Relaxed crystal structures

W3O8 (Pbam), relaxed in r2SCAN+U:
{"group": "Pbam", "cell": {"a": 10.375, "b": 14.235, "c": 3.787}, "sites": [["W", "4g", 0.0299, 0.112, 0], ["W", "4g", 0.1264, 0.6688, 0], ["W", "4g", 0.212, 0.4149, 0], ["O", "4g", 0.0659, 0.3453, 0], ["O", "4g", 0.1134, 0.9883, 0], ["O", "4g", 0.1377, 0.5292, 0], ["O", "4g", 0.1322, 0.8151, 0], ["O", "4g", 0.183, 0.1716, 0], ["O", "4h", 0.0236, 0.1134, 0.5], ["O", "4h", 0.1248, 0.6707, 0.5], ["O", "4h", 0.227, 0.4089, 0.5]]}

Ca2WO5 (P21/c), relaxed in r2SCAN+U:
{"group": "P2_1/c", "cell": {"a": 7.433, "b": 5.292, "c": 11.066, "beta": 109.01}, "sites": [["Ca", "4e", 0.1541, 0.0791, 0.3138], ["Ca", "4e", 0.3409, 0.5096, 0.1299], ["W", "2a", 0, 0, 0], ["W", "2b", 0.5, 0, 0], ["O", "4e", 0.0065, 0.2301, 0.6133], ["O", "4e", 0.1136, 0.7042, 0.6452], ["O", "4e", 0.251, 0.128, 0.0001], ["O", "4e", 0.3931, 0.6929, 0.9276], ["O", "4e", 0.4442, 0.1542, 0.8334]]}

W10O29 (P2/m), relaxed in r2SCAN+U:
{"group": "P2/m", "cell": {"a": 12.139, "b": 3.775, "c": 23.65, "beta": 94.77}, "sites": [["W", "2m", 0.0115, 0, 0.8232], ["W", "2m", 0.1155, 0, 0.3299], ["W", "2m", 0.1424, 0, 0.9731], ["W", "2m", 0.176, 0, 0.619], ["W", "2m", 0.2358, 0, 0.4861], ["W", "2m", 0.276, 0, 0.1225], ["W", "2m", 0.3037, 0, 0.7732], ["W", "2m", 0.4028, 0, 0.2755], ["W", "2m", 0.4325, 0, 0.9255], ["W", "2m", 0.4747, 0, 0.5682], ["O", "1a", 0, 0, 0], ["O", "1d", 0.5, 0, 0], ["O", "2m", 0.0371, 0, 0.6381], ["O", "2m", 0.0507, 0, 0.2591], ["O", "2m", 0.081, 0, 0.8954], ["O", "2m", 0.1254, 0, 0.5322], ["O", "2m", 0.1263, 0, 0.1537], ["O", "2m", 0.1629, 0, 0.7907], ["O", "2m", 0.1719, 0, 0.4158], ["O", "2m", 0.2098, 0, 0.0505], ["O", "2m", 0.252, 0, 0.687], ["O", "2m", 0.2562, 0, 0.3124], ["O", "2m", 0.2908, 0, 0.9483], ["O", "2m", 0.3197, 0, 0.5735], ["O", "2m", 0.3346, 0, 0.2061], ["O", "2m", 0.3689, 0, 0.8446], ["O", "2m", 0.4012, 0, 0.4795], ["O", "2m", 0.4178, 0, 0.1028], ["O", "2m", 0.4576, 0, 0.7429], ["O", "2m", 0.4657, 0, 0.3618], ["O", "2n", 0.0209, 0.5, 0.8172], ["O", "2n", 0.1077, 0.5, 0.3385], ["O", "2n", 0.1445, 0.5, 0.9729], ["O", "2n", 0.1822, 0.5, 0.6108], ["O", "2n", 0.2517, 0.5, 0.488], ["O", "2n", 0.2699, 0.5, 0.129], ["O", "2n", 0.3122, 0.5, 0.7651], ["O", "2n", 0.3964, 0.5, 0.2854], ["O", "2n", 0.4374, 0.5, 0.9221], ["O", "2n", 0.4725, 0.5, 0.5625]]}

CaW3O9 (P21/m), relaxed in r2SCAN+U:
{"group": "P2_1/m", "cell": {"a": 5.351, "b": 7.45, "c": 8.174, "beta": 92.57}, "sites": [["Ca", "2e", 0.0354, 0.25, 0.4409], ["W", "2a", 0, 0, 0], ["W", "4f", 0.4689, 0.0025, 0.6939], ["O", "2e", 0.0715, 0.25, 0.9846], ["O", "2e", 0.3695, 0.25, 0.6707], ["O", "2e", 0.4389, 0.25, 0.3112], ["O", "4f", 0.1661, 0.5542, 0.7856], ["O", "4f", 0.2742, 0.5378, 0.4727], ["O", "4f", 0.3173, 0.5419, 0.134]]}

W17O47 (P2/m), relaxed in r2SCAN+U:
{"group": "P2/m", "cell": {"a": 12.416, "b": 3.788, "c": 18.913, "beta": 102.77}, "sites": [["W", "1a", 0, 0, 0], ["W", "2m", 0.0027, 0, 0.1945], ["W", "2m", 0.078, 0, 0.6239], ["W", "2m", 0.2179, 0, 0.4651], ["W", "2m", 0.2592, 0, 0.7844], ["W", "2m", 0.281, 0, 0.9598], ["W", "2m", 0.3061, 0, 0.2881], ["W", "2m", 0.3901, 0, 0.6493], ["W", "2m", 0.4702, 0, 0.1438], ["O", "1b", 0, 0.5, 0], ["O", "2m", 0.0329, 0, 0.106], ["O", "2m", 0.072, 0, 0.4005], ["O", "2m", 0.0933, 0, 0.7329], ["O", "2m", 0.1196, 0, 0.5395], ["O", "2m", 0.1406, 0, 0.2486], ["O", "2m", 0.1611, 0, 0.9984], ["O", "2m", 0.1735, 0, 0.86], ["O", "2m", 0.2427, 0, 0.6753], ["O", "2m", 0.28, 0, 0.388], ["O", "2m", 0.3383, 0, 0.5494], ["O", "2m", 0.3621, 0, 0.1931], ["O", "2m", 0.3729, 0, 0.8818], ["O", "2m", 0.3941, 0, 0.0455], ["O", "2m", 0.4114, 0, 0.7625], ["O", "2m", 0.4627, 0, 0.337], ["O", "2n", 0.0103, 0.5, 0.8044], ["O", "2n", 0.0812, 0.5, 0.6308], ["O", "2n", 0.2147, 0.5, 0.4701], ["O", "2n", 0.2596, 0.5, 0.783], ["O", "2n", 0.2876, 0.5, 0.9563], ["O", "2n", 0.304, 0.5, 0.2854], ["O", "2n", 0.3839, 0.5, 0.6515], ["O", "2n", 0.4792, 0.5, 0.142]]}

W18O49 (P2/m), relaxed in r2SCAN+U:
{"group": "P2/m", "cell": {"a": 14.059, "b": 3.788, "c": 17.76, "beta": 110.2}, "sites": [["W", "2m", 0.0264, 0, 0.7762], ["W", "2m", 0.0777, 0, 0.5779], ["W", "2m", 0.1238, 0, 0.0871], ["W", "2m", 0.1973, 0, 0.4144], ["W", "2m", 0.2514, 0, 0.7585], ["W", "2m", 0.2842, 0, 0.9533], ["W", "2m", 0.3506, 0, 0.2782], ["W", "2m", 0.3706, 0, 0.6273], ["W", "2m", 0.4971, 0, 0.8588], ["O", "1a", 0, 0, 0], ["O", "2m", 0.0319, 0, 0.1483], ["O", "2m", 0.0801, 0, 0.4643], ["O", "2m", 0.0867, 0, 0.313], ["O", "2m", 0.1029, 0, 0.697], ["O", "2m", 0.1775, 0, 0.8422], ["O", "2m", 0.2057, 0, 0.0158], ["O", "2m", 0.2302, 0, 0.6391], ["O", "2m", 0.2293, 0, 0.1863], ["O", "2m", 0.2853, 0, 0.3592], ["O", "2m", 0.3022, 0, 0.5184], ["O", "2m", 0.3587, 0, 0.8709], ["O", "2m", 0.3873, 0, 0.7456], ["O", "2m", 0.4119, 0, 0.0345], ["O", "2m", 0.415, 0, 0.1932], ["O", "2m", 0.4941, 0, 0.3547], ["O", "2n", 0.0351, 0.5, 0.7778], ["O", "2n", 0.0775, 0.5, 0.5788], ["O", "2n", 0.1256, 0.5, 0.0861], ["O", "2n", 0.191, 0.5, 0.4188], ["O", "2n", 0.2512, 0.5, 0.7595], ["O", "2n", 0.2841, 0.5, 0.9488], ["O", "2n", 0.3538, 0.5, 0.2803], ["O", "2n", 0.3678, 0.5, 0.63], ["O", "2n", 0.4894, 0.5, 0.8614]]}

Ca3WO6 (P21/c), relaxed in r2SCAN+U:
{"group": "P2_1/c", "cell": {"a": 5.53, "b": 5.814, "c": 9.696, "beta": 124.46}, "sites": [["Ca", "2a", 0, 0, 0], ["Ca", "4e", 0.2266, 0.0582, 0.7431], ["W", "2d", 0.5, 0, 0.5], ["O", "4e", 0.1659, 0.1755, 0.4496], ["O", "4e", 0.2607, 0.7251, 0.4278], ["O", "4e", 0.3913, 0.0549, 0.2754]]}
